Relaxed surfaces of Y3NTe3 (P21/c)

Miller indices refer to the conventional cell with roughly a = 8.1 Å, b = 12.0 Å, c = 8.7 Å, beta = 108.7°. A slab's termination, or an adsorbate's site, needn't be the most stable one. Unless it was free, the lattice is the bulk crystal's, which may come from another functional.

A (11-1) slab (8 N, 24 Te and 24 Y atoms), relaxed in r2SCAN+rVV10 with the first 18 atoms held:
56
Lattice="9.7329 0 0 -4.4 13.7103 0 0 0 26.0628" pbc="T T F"
Y 5.732 2.444 10.862
Y 5.05 7.481 11.363
Te 7.42 5.085 11.528
Y 2.384 1.115 11.642
Te 0.994 7.282 11.795
Te 8.06 0.845 12.033
Y -2.401 10.326 11.98
Te 0.58 11.514 12.276
Te 4.298 10.357 12.518
Te 1.034 3.354 13.545
Te 4.753 2.196 13.787
Te -2.727 12.865 14.03
Y 7.734 3.384 14.083
Te 4.339 6.428 14.268
Y 2.949 12.596 14.421
Te -2.087 8.626 14.535
Y 0.282 6.229 14.699
Y -0.399 11.267 15.2
Te 6.223 7.064 7.337
Te 0.929 5.03 7.72
Te 6.524 1.774 8.046
Y 3.409 6.739 8.307
Te -0.018 9.809 8.34
Te 3.363 11.857 8.598
Y 2.917 2.502 8.732
Y 5.577 9.611 8.897
Y 9.198 0.811 9.351
Y 0.501 12.981 9.487
Y -1.399 7.498 9.645
N 3.887 8.33 9.646
Te -2.633 12.417 9.6
N 1.164 2.173 9.981
N 4.024 1.212 10.204
Y 2.22 9.617 10.343
Te 3.738 4.736 10.571
N 6.775 8.719 10.595
Y 0.62 4.259 10.662
Y 4.713 9.451 15.4
N -1.442 4.992 15.468
Te 1.594 8.974 15.492
Y 3.113 4.093 15.72
N 1.308 12.498 15.859
N 4.169 11.537 16.081
N 1.446 5.381 16.417
Y 6.732 6.213 16.418
Te 7.966 1.293 16.463
Y 4.832 0.73 16.576
Y -3.866 12.9 16.711
Y -0.244 4.099 17.166
Y 2.416 11.208 17.331
Te 1.97 1.853 17.465
Te 5.351 3.902 17.723
Y 1.924 6.971 17.755
Te -1.191 11.937 18.017
Te 4.404 8.681 18.343
Te -0.89 6.646 18.726

A (100) slab (8 N, 24 Te and 24 Y atoms), relaxed in r2SCAN+rVV10:
56
Lattice="8.6291 0 0 0 11.9143 0 0 0 29.8935" pbc="T T F"
Te 1.122 1.406 7.506
Te 5.436 4.551 7.506
Te 1.024 8.077 7.761
Te 5.339 9.795 7.761
Y 6.937 7.111 8.486
Y 2.623 10.76 8.486
Y 3.641 2.34 8.927
Y 7.956 3.617 8.927
N 3.666 0.331 9.827
N 7.981 5.626 9.827
Y 1.355 6.42 10.332
Y 5.67 11.452 10.332
Te 6.095 2.583 10.997
Te 1.781 3.374 10.997
Te 6.947 8.67 11.15
Te 2.633 9.202 11.15
Y 2.88 0.338 11.929
Y 7.194 5.619 11.929
N 0.585 6.396 12.495
N 4.9 11.475 12.495
Te 4.367 6.207 13.234
Y 0.568 8.45 13.243
Y 4.882 9.422 13.243
Te 0.052 11.664 13.234
Y 6.008 1.037 13.673
Y 1.693 4.92 13.673
Te 3.326 2.326 14.502
Te 7.641 3.632 14.502
Te 7.003 8.283 15.391
Te 2.689 9.589 15.391
Y 4.322 6.994 16.221
Y 0.007 10.878 16.221
Te 5.963 0.25 16.66
Y 1.133 2.492 16.65
Y 5.447 3.465 16.65
Te 1.648 5.707 16.66
N 1.115 0.439 17.399
N 5.43 5.518 17.399
Y 7.45 6.295 17.964
Y 3.135 11.576 17.964
Te 3.382 2.713 18.743
Te 7.697 3.245 18.743
Te 4.234 8.54 18.896
Te 8.549 9.331 18.896
Y 0.345 0.463 19.561
Y 4.66 5.494 19.561
N 6.663 6.288 20.067
N 2.349 11.583 20.067
Y 6.688 8.297 20.967
Y 2.374 9.574 20.967
Y 3.392 1.154 21.408
Y 7.707 4.803 21.408
Te 0.676 2.119 22.133
Te 4.991 3.838 22.133
Te 0.579 7.363 22.388
Te 4.893 10.508 22.388

A (110) slab (8 N, 24 Te and 24 Y atoms), relaxed in r2SCAN+rVV10:
56
Lattice="8.6291 0 0 2.6141 14.1598 0 0 0 27.2395" pbc="T T F"
Y 2.707 0.735 7.901
Te 5.838 4.149 8.176
Te 9.595 11.446 8.451
Te 1.65 5.166 8.635
Te 5.451 12.063 8.606
Te 8.675 1.291 8.743
Y 9.704 8.245 8.728
Y 4.249 6.753 8.994
N 3.111 8.541 8.958
Te 6.728 8.33 9.098
N 3.853 1.106 9.595
Y 5.97 0.142 9.83
Y 3.41 10.333 10.035
Y 3.862 3.266 10.231
Y 8.051 3.998 10.43
Y 7.587 10.999 10.674
Y 5.5 13.962 11.255
N 7.569 13.081 11.392
Te 9.667 8.842 11.805
Te 4.31 5.932 11.892
Y 6.994 7.299 11.986
Te 2.576 12.896 11.96
Te 6.073 2.257 12.07
Te 1.613 2.616 12.199
N 8.05 5.382 12.215
Te 5.371 10.065 12.611
Y 1.458 5.634 13.157
Y 8.565 13.584 13.285
Y 2.678 10.601 13.955
Y 7.171 4.391 14.083
Te 5.872 14.12 14.628
N 9.208 4.643 15.025
Te 7.016 7.409 15.04
Te 2.556 7.768 15.169
Y 1.635 2.726 15.254
Te 4.319 4.093 15.348
Te 8.667 11.289 15.279
Te 7.591 1.183 15.434
N 3.674 11.104 15.848
Y 5.743 10.223 15.984
Y 3.656 13.185 16.566
Y 9.207 6.027 16.81
Y 4.767 6.759 17.009
Y 7.834 13.852 17.205
Y 2.659 9.883 17.41
N 4.776 8.919 17.645
Te 1.901 1.695 18.142
Y 4.38 3.272 18.245
N 5.518 1.484 18.282
Y 7.555 1.78 18.511
Te 8.583 8.734 18.497
Te 6.979 4.859 18.604
Te 5.792 12.121 18.634
Te 10.278 12.739 18.788
Te 2.791 5.876 19.063
Y 5.922 9.29 19.338

A (011) slab (8 N, 24 Te and 24 Y atoms), relaxed in r2SCAN+rVV10:
56
Lattice="8.0859 0 0 -2.7897 14.4441 0 0 0 29.66" pbc="T T F"
Te 5.537 9.008 8.124
Te -0.411 13.069 8.361
Te 3.808 3.601 8.657
Y 5.047 11.794 8.818
Y 5.684 6.148 9.331
Te 3.254 13.974 9.941
Y 6.145 2.68 10.205
Te 2.977 7.187 10.169
N 7.034 4.679 10.411
Y 1.249 4.632 10.516
Y 3.175 0.283 10.762
Y -0.267 11.192 10.788
N 5.591 11.349 10.842
Te -0.662 7.972 11.254
Y 4.798 9.388 11.526
Te 0.67 1.796 11.606
N -0.313 13.088 11.986
Y 5.461 13.12 12.195
Te 4.504 2.836 12.672
N 1.033 5.127 12.653
Y 6.869 5.215 12.688
Te 2.15 10.358 12.821
Y 1.8 7.193 12.953
Te 4.651 7.02 13.948
Y 1.759 3.547 13.983
Y 0.502 12.699 13.991
Te -1.896 10.722 14.177
Te 3.346 13.833 14.414
Te 1.95 0.611 15.246
Te 7.192 3.722 15.483
Y 4.795 1.745 15.669
Te 0.645 7.424 15.712
Y 3.537 10.897 15.677
Y 3.496 7.251 16.707
Te 3.146 4.086 16.839
Y -1.573 9.229 16.972
N 4.263 9.317 17.007
Te 0.792 11.608 16.988
Y -0.165 1.324 17.465
N 5.609 1.356 17.674
Y 0.499 5.056 18.134
Te 4.626 12.648 18.054
Te 5.958 6.472 18.406
N -0.295 3.096 18.818
Y 5.563 3.252 18.872
Y 2.121 14.161 18.898
Y 4.047 9.812 19.144
N -1.738 9.765 19.249
Te 2.319 7.257 19.491
Y -0.849 11.765 19.455
Te 2.042 0.47 19.719
Y -0.388 8.296 20.329
Y 0.249 2.65 20.842
Te 1.488 10.843 21.003
Te 5.707 1.375 21.299
Te -0.241 5.436 21.536
